Relaxed surfaces of InSc2S4 (C2/m)

Miller indices refer to the conventional cell with roughly a = 19.0 Å, b = 3.8 Å, c = 9.2 Å, beta = 104.3°. A slab's termination, or an adsorbate's site, needn't be the most stable one. Unless it was free, the lattice is the bulk crystal's, which may come from another functional.

A (20-1) slab (8 In, 32 S and 16 Sc atoms), relaxed in r2SCAN with the first 18 atoms held:
56
Lattice="7.4798 0 0 1.87 11.6048 0 0 0 29.7562" pbc="T T F"
S 3.74 4.028 12.3
S 7.48 4.028 12.3
S 1.87 0.86 13.487
S 5.61 0.86 13.487
S 3.74 8.862 13.818
S 7.48 8.862 13.818
Sc 1.87 10.516 13.792
Sc 5.61 10.516 13.792
In 3.74 6.035 14.878
In 7.48 6.035 14.878
S 3.74 3.209 15.938
S 7.48 3.209 15.938
Sc 1.87 1.555 15.965
Sc 5.61 1.555 15.965
S 1.87 11.211 16.269
S 5.61 11.211 16.269
S 3.74 8.043 17.456
S 7.48 8.043 17.456
In 1.871 11.079 8.243
S 3.714 8.689 8.449
S 7.505 8.692 8.45
S 3.75 5.196 8.842
S 7.47 5.197 8.841
Sc 1.868 7.011 8.764
Sc 5.611 7.032 8.75
S 1.852 1.971 10.044
S 5.628 1.964 10.042
Sc 1.874 4.397 10.639
Sc 5.606 4.392 10.624
S 1.871 10.604 11.143
S 5.611 7.014 11.232
In 3.753 8.808 11.17
In 7.466 8.811 11.17
S 5.608 10.591 11.178
S 1.869 7.022 11.25
Sc 3.741 1.584 11.622
Sc 7.479 1.624 11.68
Sc 3.741 10.447 18.076
Sc 7.479 10.487 18.135
S 1.871 5.048 18.506
S 5.609 5.057 18.524
S 1.869 1.467 18.613
S 5.612 1.48 18.579
In 3.753 3.26 18.587
In 7.467 3.263 18.587
Sc 1.866 7.674 19.118
Sc 5.613 7.678 19.132
S 1.888 10.1 19.712
S 5.592 10.107 19.714
S 3.75 6.873 20.915
S 7.47 6.875 20.914
Sc 5.609 5.039 21.006
Sc 1.871 5.059 20.993
S 3.714 3.379 21.307
S 7.506 3.382 21.307
In 1.869 0.992 21.513

A (20-1) slab (4 In, 16 S and 8 Sc atoms), relaxed in r2SCAN with the first 9 atoms held:
28
Lattice="3.7399 0 0 1.87 11.6048 0 0 0 28.6965" pbc="T T F"
Sc 3.74 1.576 11.64
S 3.74 4.028 12.3
S 1.87 0.86 13.487
S 3.74 8.862 13.818
Sc 1.87 10.516 13.792
In 3.74 6.035 14.878
S 3.74 3.209 15.938
Sc 1.87 1.555 15.965
S 1.87 11.211 16.269
In 3.74 11.337 8.26
S 3.74 8.56 8.353
Sc 1.87 6.929 8.701
S 3.74 5.133 8.829
S 1.87 1.985 10.02
Sc 1.87 4.412 10.684
S 1.87 10.591 10.98
S 1.87 7.009 11.187
In 3.74 8.775 11.247
S 3.74 7.926 17.315
Sc 3.74 10.367 18.117
S 1.87 1.366 18.532
S 1.87 4.908 18.502
In 3.74 3.121 18.773
Sc 1.87 7.512 19.028
S 1.87 9.935 19.644
S 3.74 6.837 20.803
Sc 1.87 4.985 21.008
S 3.74 3.361 21.351

A (40-1) slab (12 In, 48 S and 24 Sc atoms), relaxed in r2SCAN with the first 30 atoms held:
84
Lattice="7.4798 0 0 1.87 18.7118 0 0 0 28.7205" pbc="T T F"
In 3.74 6.621 12.057
In 7.48 6.621 12.057
S 1.87 8.263 12.786
S 5.61 8.263 12.786
S 3.74 11.47 12.917
S 7.48 11.47 12.917
S 1.87 14.849 13.084
S 5.61 14.849 13.084
Sc 3.74 16.759 13.579
Sc 7.48 16.759 13.579
Sc 1.87 10.435 14.225
Sc 5.61 10.435 14.225
S 1.87 18.288 14.211
S 5.61 18.288 14.211
In 3.74 2.591 14.36
In 7.48 2.591 14.36
S 3.74 5.605 14.51
S 7.48 5.605 14.51
Sc 3.74 13.459 14.495
Sc 7.48 13.459 14.495
Sc 1.87 7.135 15.142
Sc 5.61 7.135 15.142
S 3.74 9.044 15.636
S 7.48 9.044 15.636
S 1.87 12.423 15.804
S 5.61 12.423 15.804
S 3.74 15.63 15.935
S 7.48 15.63 15.935
In 1.87 17.272 16.664
In 5.61 17.272 16.664
In 3.731 15.629 8.042
S 5.95 16.297 8.145
S 9.011 16.359 8.119
S 1.877 0.775 8.305
S 5.606 0.832 8.331
S 3.726 4.251 8.491
S 7.492 4.251 8.489
Sc 1.864 5.945 9.123
Sc 5.612 5.919 9.12
S 3.767 7.61 9.513
S 7.448 7.613 9.517
Sc 1.869 18.518 9.599
Sc 5.616 18.497 9.604
S 3.712 13.706 9.707
Sc 1.875 2.764 9.798
Sc 5.607 2.767 9.838
S 7.528 13.525 10.061
In 5.555 9.807 10.163
In 1.723 11.343 10.343
Sc 5.727 15.089 10.492
Sc 1.763 15.179 10.488
S 3.745 17.055 10.993
S 7.47 17.075 11.052
S 3.731 1.785 11.193
S 7.49 1.794 11.192
S 1.87 4.971 11.397
S 5.609 4.967 11.418
S 1.87 0.21 17.324
S 5.611 0.214 17.303
S 3.729 3.388 17.528
S 7.489 3.397 17.527
S 1.865 6.838 17.728
S 5.62 6.819 17.668
Sc 3.847 8.714 18.233
Sc 7.362 8.804 18.228
In 3.887 12.55 18.377
In 7.535 14.086 18.557
S 5.562 10.368 18.66
Sc 1.865 2.417 18.923
Sc 5.613 2.415 18.882
S 1.898 10.187 19.014
Sc 3.741 5.375 19.122
Sc 7.474 5.396 19.116
S 1.842 16.283 19.208
S 5.642 16.28 19.203
Sc 3.746 17.949 19.597
Sc 7.477 17.974 19.6
S 3.728 0.931 20.232
S 7.493 0.93 20.23
S 5.614 4.35 20.39
S 1.863 4.406 20.415
S 4.079 7.534 20.602
S 7.139 7.596 20.575
In 1.879 8.264 20.678

A (100) slab (8 In, 32 S and 16 Sc atoms), relaxed in r2SCAN with the first 32 atoms held:
56
Lattice="7.4798 0 0 0 9.2841 0 0 0 33.4698" pbc="T T F"
S 1.87 4.97 11.76
S 5.61 4.97 11.76
S 0 1.992 12.425
S 3.74 1.992 12.425
Sc 1.87 0.084 12.96
Sc 5.61 0.084 12.96
S 0 7.82 13.582
S 3.74 7.82 13.582
Sc 1.87 3.404 13.802
Sc 5.61 3.404 13.802
S 0 4.418 15.109
S 3.74 4.418 15.109
S 1.87 1.256 15.287
S 5.61 1.256 15.287
In 0 2.319 16.735
In 3.74 2.319 16.735
In 0 6.962 16.735
In 3.74 6.962 16.735
S 1.87 3.383 18.183
S 5.61 3.383 18.183
S 0 0.221 18.36
S 3.74 0.221 18.36
Sc 1.87 1.235 19.668
Sc 5.61 1.235 19.668
S 0 6.103 19.887
S 3.74 6.103 19.887
Sc 1.87 4.555 20.51
Sc 5.61 4.555 20.51
S 0 2.647 21.045
S 3.74 2.647 21.045
S 1.87 8.953 21.71
S 5.61 8.953 21.71
In 1.87 9.174 8.035
In 5.61 5.146 8.408
S 5.61 2.719 8.924
S 0.321 5.789 8.869
S 3.419 5.789 8.869
S 1.87 2.398 9.111
Sc 0.104 3.511 10.327
Sc 3.636 3.511 10.327
S 5.61 8.417 10.614
S 1.87 8.412 10.661
Sc 3.778 6.86 11.241
Sc 7.442 6.86 11.241
Sc 3.778 7.063 22.229
Sc 7.442 7.063 22.229
S 1.87 5.512 22.809
S 5.61 5.506 22.856
Sc 0.104 1.128 23.143
Sc 3.636 1.128 23.143
S 1.87 2.241 24.359
S 5.61 1.92 24.545
S 0.321 8.134 24.601
S 3.419 8.134 24.601
In 5.61 8.777 25.062
In 1.87 4.75 25.435
